Relaxed point defects in RuMg31Zn8O40 (P4/mmm)

Each is one defect in a periodic cell, named by the atoms that it adds and removes. Nearby atoms may have rearranged, and its site needn't be the most stable one. Unless it was free, the lattice is the bulk crystal's, which may come from another functional.

One interstitial H atom (HMg62O80Ru2Zn16, charge +1), loosely relaxed in r2SCAN:
161
Lattice="5.9698 5.9698 0 -5.9698 5.9698 0 0 0 21.1207" pbc="T T T"
Mg 0 3.001 0.003
O -4.499 7.423 0.013
O 4.498 7.424 0.013
Ru -0.001 11.88 0.041
H 0 10.651 0.926
Mg -1.503 1.521 2.149
Mg 1.503 1.52 2.149
O -2.982 2.988 2.069
O 0 3.004 2.109
O 2.981 2.988 2.069
Mg -1.478 4.49 2.121
Mg 1.477 4.49 2.121
O -2.984 5.972 2.105
O 0 5.992 2.144
O 2.984 5.972 2.105
Mg -1.495 7.462 2.117
Mg 1.495 7.462 2.117
O 0 9.001 2.074
O 0 0.106 2.177
Mg -4.42 4.486 2.162
Mg 4.419 4.485 2.162
O -1.5 1.509 4.229
O 1.5 1.509 4.229
Mg 0 3 4.238
O -4.48 4.491 4.219
O -1.493 4.491 4.22
O 1.492 4.491 4.22
O 4.48 4.491 4.219
Mg -2.978 5.983 4.241
Mg 2.977 5.984 4.241
O -1.495 7.486 4.211
O 1.494 7.486 4.211
Mg 0 8.967 4.242
Zn 0 0.027 4.275
Zn -2.979 3.003 4.251
Zn 2.978 3.003 4.251
Zn 0 5.993 4.257
O 0 0.008 6.333
O -2.987 2.995 6.342
O 0 2.993 6.333
O 2.986 2.995 6.342
O -2.984 5.978 6.332
O 0 5.981 6.331
O 2.983 5.978 6.332
O 0 8.963 6.332
Mg -1.497 1.504 6.353
Mg 1.497 1.504 6.353
Mg -4.475 4.482 6.352
Mg -1.493 4.484 6.351
Mg 1.493 4.484 6.351
Mg 4.474 4.482 6.353
Mg -1.494 7.473 6.351
Mg 1.494 7.473 6.351
O -1.494 1.499 8.447
O 1.494 1.499 8.447
O -4.479 4.484 8.447
O -1.491 4.485 8.448
O 1.49 4.485 8.448
O 4.479 4.484 8.448
O -1.493 7.469 8.448
O 1.493 7.469 8.448
Zn 0 0.01 8.463
Zn -2.985 2.995 8.466
Mg 0 2.991 8.455
Zn 2.985 2.995 8.466
Mg -2.984 5.975 8.455
Zn 0 5.98 8.463
Mg 2.984 5.975 8.455
Mg 0 8.96 8.456
O 0 0.001 10.561
Mg -1.493 1.494 10.562
Mg 1.493 1.494 10.562
O -2.985 2.986 10.562
O 0 2.986 10.561
O 2.985 2.986 10.562
Mg -4.477 4.477 10.562
Mg -1.493 4.478 10.562
Mg 1.492 4.478 10.562
Mg 4.476 4.477 10.562
O -2.985 5.97 10.561
O 0 5.971 10.563
O 2.984 5.971 10.561
Mg -1.493 7.463 10.563
Mg 1.493 7.463 10.563
O 0 8.955 10.562
Mg 0 2.981 12.669
O -1.493 4.473 12.676
O 1.493 4.473 12.676
Mg -2.985 5.966 12.669
Zn 0 5.964 12.665
Mg 2.984 5.966 12.669
O -4.478 7.458 12.674
O -1.492 7.458 12.676
O 1.492 7.458 12.676
O 4.477 7.458 12.674
Zn -2.986 8.948 12.663
Zn 2.986 8.948 12.663
Mg 0 8.951 12.67
O -1.495 10.441 12.675
O 1.495 10.441 12.675
Zn 0 11.932 12.662
O 0 2.976 14.79
Mg -1.495 4.467 14.774
Mg 1.495 4.467 14.774
O -2.986 5.962 14.791
O 0 5.961 14.791
O 2.986 5.962 14.791
Mg -4.477 7.456 14.772
Mg -1.494 7.458 14.774
Mg 1.494 7.458 14.774
Mg 4.477 7.456 14.772
O -2.986 8.946 14.79
O 0 8.95 14.791
O 2.986 8.946 14.79
Mg -1.496 10.437 14.773
Mg 1.496 10.437 14.773
O 0 11.93 14.783
Mg 0 2.973 16.886
O -1.498 4.456 16.9
O 1.498 4.456 16.9
Zn 0 5.947 16.863
Mg -2.981 5.958 16.884
Mg 2.98 5.958 16.884
O -4.493 7.434 16.908
O 4.493 7.434 16.908
O -1.493 7.453 16.898
O 1.493 7.453 16.898
Zn -2.99 8.931 16.885
Mg 0 8.94 16.885
Zn 2.99 8.931 16.885
O -1.488 10.44 16.909
O 1.488 10.44 16.909
Zn 0 11.913 16.852
O 0 2.965 19.018
Mg -4.454 4.459 18.975
Mg -1.484 4.47 18.994
Mg 1.484 4.47 18.994
Mg 4.454 4.459 18.975
O -2.978 5.966 19.003
O 0 5.957 18.971
O 2.978 5.966 19.003
Mg -1.492 7.444 18.986
Mg 1.492 7.444 18.986
Mg -4.47 7.454 18.984
Mg 4.47 7.454 18.984
O -2.999 8.933 19.041
O 0 8.944 19.013
O 2.998 8.933 19.041
O 0 11.917 19.085
O -4.379 4.47 21.047
O 4.378 4.47 21.047
Mg -2.969 2.973 21.114
Mg 2.969 2.972 21.114
O -1.519 4.424 21.118
O 1.519 4.424 21.118
Mg -2.944 5.961 21.108
Ru 0 5.964 21.117
Mg 2.944 5.961 21.108
O -1.538 7.499 21.118
O 1.538 7.499 21.118
Mg 0 8.889 21.074

One interstitial H atom (HMg62O80Ru2Zn16, charge -1), relaxed in r2SCAN:
161
Lattice="5.9698 5.9698 0 -5.9698 5.9698 0 0 0 21.1207" pbc="T T T"
H -5.832 5.841 1.268
Mg -1.459 1.47 2.134
Mg 1.444 1.459 2.125
O -2.985 2.99 2.072
O 0.002 2.981 2.117
O 2.982 2.991 2.072
Mg -4.516 4.515 2.129
Mg -1.498 4.479 2.103
Mg 1.498 4.482 2.104
Mg 4.515 4.529 2.133
O -3.015 5.972 2.116
O -0.005 5.979 2.138
O 3 5.977 2.116
Mg -1.505 7.474 2.105
Mg 1.498 7.472 2.105
O 0 8.983 2.116
O 5.916 6.023 2.717
Zn -2.991 3.006 4.206
Mg -0.006 2.989 4.246
Zn 2.977 3 4.203
O -1.482 4.505 4.24
O 1.473 4.502 4.241
Mg -2.993 5.982 4.242
Zn -0.003 5.989 4.246
Mg 2.989 5.981 4.244
O -1.483 7.46 4.239
O 1.475 7.463 4.24
Mg -0.006 8.973 4.243
O -1.569 1.577 4.327
O 1.552 1.565 4.316
O -4.427 4.435 4.306
O 4.411 4.423 4.316
Zn -0.002 0.026 4.532
Mg -1.494 4.489 6.349
Mg 1.488 4.489 6.349
Mg -1.496 7.473 6.349
Mg 1.489 7.474 6.349
O -0.003 0.012 6.44
Mg -1.531 1.539 6.386
Mg 1.522 1.536 6.386
O -2.992 3.002 6.417
O -0.003 3.002 6.381
O 2.982 2.997 6.416
Mg -4.453 4.461 6.384
Mg 4.444 4.459 6.383
O -2.983 5.981 6.376
O -0.003 5.983 6.373
O 2.975 5.981 6.378
O -0.003 8.961 6.377
Zn -0.003 0.022 8.492
O -1.494 1.505 8.483
O 1.49 1.504 8.483
Zn -2.989 3.009 8.476
Mg -0.002 3.003 8.468
Zn 2.983 3.008 8.475
O -4.483 4.494 8.484
O -1.491 4.495 8.477
O 1.486 4.494 8.477
O 4.479 4.494 8.483
Mg -2.982 5.983 8.465
Zn -0.002 5.99 8.461
Mg 2.977 5.982 8.465
O -1.493 7.473 8.477
O 1.488 7.473 8.477
Mg -0.002 8.962 8.466
O -0.002 0.012 10.573
Mg -1.496 1.504 10.567
Mg 1.493 1.504 10.567
O -2.986 2.997 10.57
O -0.002 2.995 10.57
O 2.984 2.997 10.57
Mg -4.479 4.488 10.568
Mg -1.491 4.491 10.565
Mg 1.488 4.49 10.565
Mg 4.476 4.487 10.568
O -2.986 5.981 10.568
O -0.001 5.981 10.57
O 2.983 5.98 10.568
Mg -1.492 7.471 10.565
Mg 1.489 7.471 10.565
O -0.002 8.966 10.569
Zn -0.001 0.018 12.657
O -1.492 1.501 12.658
O 1.49 1.501 12.658
Zn -2.986 3.003 12.66
Mg -0.001 2.998 12.667
Zn 2.984 3.003 12.66
O -4.482 4.491 12.658
O -1.492 4.489 12.658
O 1.49 4.489 12.657
O 4.48 4.491 12.659
Mg -2.983 5.98 12.665
Zn -0.001 5.987 12.663
Mg 2.981 5.98 12.665
O -1.494 7.473 12.658
O 1.492 7.473 12.658
Mg -0.001 8.963 12.666
O 0 0.009 14.746
O -2.987 2.995 14.736
O 2.985 2.994 14.736
O 0 5.979 14.748
Mg -1.506 1.514 14.756
Mg 1.505 1.514 14.757
O 0 2.997 14.752
Mg -4.468 4.475 14.758
Mg -1.493 4.486 14.768
Mg 1.492 4.486 14.768
Mg 4.466 4.474 14.758
O -2.983 5.978 14.751
O 2.981 5.978 14.75
Mg -1.494 7.471 14.768
Mg 1.494 7.471 14.768
O 0 8.96 14.752
Zn -0.002 0.019 16.766
O -1.524 1.532 16.822
O 1.523 1.53 16.826
O -4.451 4.458 16.83
O 4.45 4.456 16.827
Zn -2.984 2.999 16.886
Mg 0 2.996 16.871
Zn 2.985 2.999 16.887
O -1.484 4.493 16.859
O 1.485 4.492 16.86
Mg -2.981 5.978 16.867
Zn 0.001 5.986 16.862
Mg 2.983 5.978 16.868
O -1.485 7.463 16.86
O 1.486 7.463 16.86
Mg 0 8.959 16.869
O -0.017 0.023 18.685
O 0.002 5.975 18.949
Mg -1.482 1.487 18.954
Mg 1.483 1.487 18.955
O -2.977 2.984 18.992
O 0.002 2.996 18.968
O 2.987 2.99 18.993
Mg -4.486 4.493 18.955
Mg -1.49 4.481 18.993
Mg 1.493 4.482 18.994
Mg 4.489 4.494 18.956
O -2.976 5.974 18.961
O 2.979 5.974 18.966
Mg -1.491 7.468 18.993
Mg 1.495 7.467 18.993
O 0.002 8.954 18.963
Ru -5.929 5.935 20.924
O -4.393 4.399 21.041
O -1.529 1.533 21.07
Mg -2.971 2.977 21.099
Mg 0.005 2.961 21.1
O -1.525 4.441 21.107
O 1.534 4.442 21.107
Mg -3.008 5.969 21.095
Ru 0.003 5.972 21.107
Mg 3.015 5.969 21.099
O -4.412 7.521 21.057
O -1.526 7.501 21.109
O 1.535 7.499 21.108
Mg -2.98 8.957 21.102
Mg 0.006 8.982 21.097
O -1.545 10.389 21.059

One interstitial H atom (HMg62O80Ru2Zn16, atomic moments summing to 1 μB), loosely relaxed in r2SCAN:
161
Lattice="5.9698 5.9698 0 -5.9698 5.9698 0 0 0 21.1207" pbc="T T T"
H -0.001 10.941 1.16
O -2.985 2.986 2.07
O 0 3.003 2.116
O 2.984 2.986 2.07
Mg -1.484 4.482 2.114
Mg 1.483 4.482 2.114
O -2.989 5.965 2.113
O 0 5.979 2.144
O 2.989 5.965 2.113
Mg -1.493 7.46 2.113
Mg 1.493 7.46 2.113
O 0 8.968 2.116
Mg -1.488 1.5 2.154
Mg 1.487 1.5 2.154
Mg -4.446 4.489 2.174
Mg 4.446 4.489 2.174
O 0 0.141 2.454
Zn -2.986 2.997 4.241
Mg 0 2.994 4.245
Zn 2.985 2.997 4.241
O -1.488 4.493 4.234
O 1.487 4.493 4.234
Mg -2.979 5.982 4.249
Mg 2.978 5.982 4.249
O -1.486 7.465 4.23
O 1.485 7.465 4.231
Mg 0 8.957 4.244
O -1.54 1.544 4.282
O 1.54 1.544 4.282
O -4.45 4.459 4.262
O 4.45 4.459 4.262
Zn 0 5.978 4.256
Zn 0 0.028 4.364
O 0 0.006 6.359
Mg -1.508 1.513 6.367
Mg 1.508 1.513 6.367
O -2.99 2.994 6.378
O 0 2.994 6.357
O 2.989 2.993 6.378
Mg -4.466 4.471 6.363
Mg -1.493 4.481 6.353
Mg 1.493 4.481 6.353
Mg 4.466 4.471 6.363
O -2.981 5.974 6.355
O 0 5.976 6.355
O 2.981 5.974 6.355
Mg -1.492 7.468 6.353
Mg 1.492 7.468 6.353
O 0 8.958 6.352
Zn 0 0.005 8.471
O -1.491 1.493 8.462
O 1.491 1.493 8.462
Zn -2.987 2.99 8.466
Mg 0 2.99 8.46
Zn 2.987 2.99 8.466
O -4.482 4.485 8.461
O -1.492 4.481 8.462
O 1.491 4.481 8.462
O 4.482 4.484 8.461
Mg -2.983 5.972 8.46
Zn 0 5.973 8.461
Mg 2.983 5.972 8.46
O -1.492 7.464 8.461
O 1.491 7.464 8.461
Mg 0 8.956 8.46
O 0 0 10.567
Mg -1.493 1.493 10.564
Mg 1.493 1.492 10.564
O -2.985 2.985 10.563
O 0 2.984 10.564
O 2.985 2.985 10.563
Mg -4.477 4.477 10.564
Mg -1.492 4.478 10.563
Mg 1.492 4.477 10.563
Mg 4.477 4.477 10.564
O -2.985 5.969 10.564
O 0 5.969 10.565
O 2.985 5.97 10.564
Mg -1.492 7.461 10.563
Mg 1.492 7.461 10.563
O 0 8.955 10.564
Mg 0 2.982 12.666
O -1.493 4.473 12.666
O 1.493 4.473 12.666
Mg -2.984 5.966 12.666
Zn 0 5.965 12.664
Mg 2.984 5.966 12.666
O -4.478 7.457 12.666
O -1.492 7.458 12.666
O 1.492 7.458 12.666
O 4.478 7.457 12.666
Zn -2.985 8.95 12.663
Zn 2.985 8.95 12.663
Mg 0 8.951 12.666
O -1.492 10.444 12.666
O 1.492 10.444 12.666
Zn 0 11.934 12.661
O 0 2.98 14.77
Mg -1.494 4.469 14.77
Mg 1.494 4.469 14.77
O -2.983 5.963 14.771
O 0 5.963 14.768
O 2.983 5.963 14.771
Mg -4.473 7.461 14.765
Mg -1.493 7.458 14.769
Mg 1.493 7.458 14.769
Mg 4.473 7.461 14.765
O -2.985 8.948 14.763
O 0 8.948 14.771
O 2.985 8.948 14.763
Mg -1.498 10.435 14.767
Mg 1.498 10.436 14.767
O 0 11.931 14.769
Zn 0 11.929 16.83
Mg 0 2.978 16.875
O -1.491 4.467 16.881
O 1.49 4.467 16.881
Mg -2.978 5.962 16.872
Zn 0 5.955 16.86
Mg 2.978 5.962 16.872
O -1.488 7.45 16.878
O 1.488 7.45 16.878
O -4.469 7.462 16.862
O 4.468 7.462 16.862
Zn -2.989 8.937 16.883
Mg 0 8.94 16.872
Zn 2.989 8.937 16.883
O -1.507 10.424 16.865
O 1.506 10.424 16.865
O 0 0.01 18.857
Mg -4.463 4.462 18.949
Mg 4.463 4.462 18.949
O 0 2.971 18.996
Mg -1.486 4.468 18.993
Mg 1.486 4.468 18.993
O -2.977 5.963 18.98
O 0 5.957 18.959
O 2.976 5.963 18.98
Mg -4.474 7.45 18.962
Mg -1.489 7.448 18.99
Mg 1.488 7.448 18.99
Mg 4.474 7.45 18.962
O -3.001 8.929 19.014
O 0 8.943 18.981
O 3 8.929 19.014
O -4.387 4.418 21.01
O 4.387 4.419 21.01
Mg 0 2.973 21.118
O -1.524 4.418 21.111
O 1.524 4.418 21.111
Mg -2.975 5.951 21.103
Ru 0 5.958 21.113
Mg 2.974 5.951 21.103
O -4.474 7.438 21.113
O 4.473 7.438 21.113
O -1.533 7.491 21.113
O 1.532 7.491 21.113
Mg -2.997 8.931 21.104
Mg 0 8.947 21.098
Mg 2.997 8.931 21.104
Ru 0 11.838 21.059
